Relaxed crystal structures

Ba2LaNbO6 (I4/m), relaxed in r2SCAN:
{"group": "I4/m", "cell": {"a": 6.076, "c": 8.765}, "sites": [["Ba", "4d", 0, 0.5, 0.25], ["La", "2a", 0, 0, 0], ["Nb", "2b", 0, 0, 0.5], ["O", "4e", 0, 0, 0.2711], ["O", "8h", 0.2202, 0.3258, 0]]}

Ba2SrWO6 (I4/m), relaxed in r2SCAN:
{"group": "I4/m", "cell": {"a": 6.028, "c": 8.701}, "sites": [["Ba", "4d", 0, 0.5, 0.25], ["Sr", "2a", 0, 0, 0], ["W", "2b", 0, 0, 0.5], ["O", "4e", 0, 0, 0.2779], ["O", "8h", 0.227, 0.3337, 0]]}

Ba2YCuO4 (P4/mmm), relaxed in r2SCAN:
{"group": "P4/mmm", "cell": {"a": 4.34, "c": 8.15}, "sites": [["Ba", "2h", 0.5, 0.5, 0.2289], ["Y", "1a", 0, 0, 0], ["Cu", "1b", 0, 0, 0.5], ["O", "2f", 0, 0.5, 0], ["O", "2g", 0, 0, 0.2819]]}

Ba2BiNbO6 (I4/m), relaxed in r2SCAN:
{"group": "I4/m", "cell": {"a": 6.028, "c": 8.674}, "sites": [["Ba", "4d", 0, 0.5, 0.25], ["Bi", "2a", 0, 0, 0], ["Nb", "2b", 0, 0, 0.5], ["O", "4e", 0, 0, 0.2695], ["O", "8h", 0.2234, 0.3177, 0]]}

Ba2CaHgO4 (P4/mmm), relaxed in r2SCAN:
{"group": "P4/mmm", "cell": {"a": 4.366, "c": 8.909}, "sites": [["Ba", "2h", 0.5, 0.5, 0.1903], ["Ca", "1a", 0, 0, 0], ["Hg", "1b", 0, 0, 0.5], ["O", "2f", 0, 0.5, 0], ["O", "2g", 0, 0, 0.2798]]}
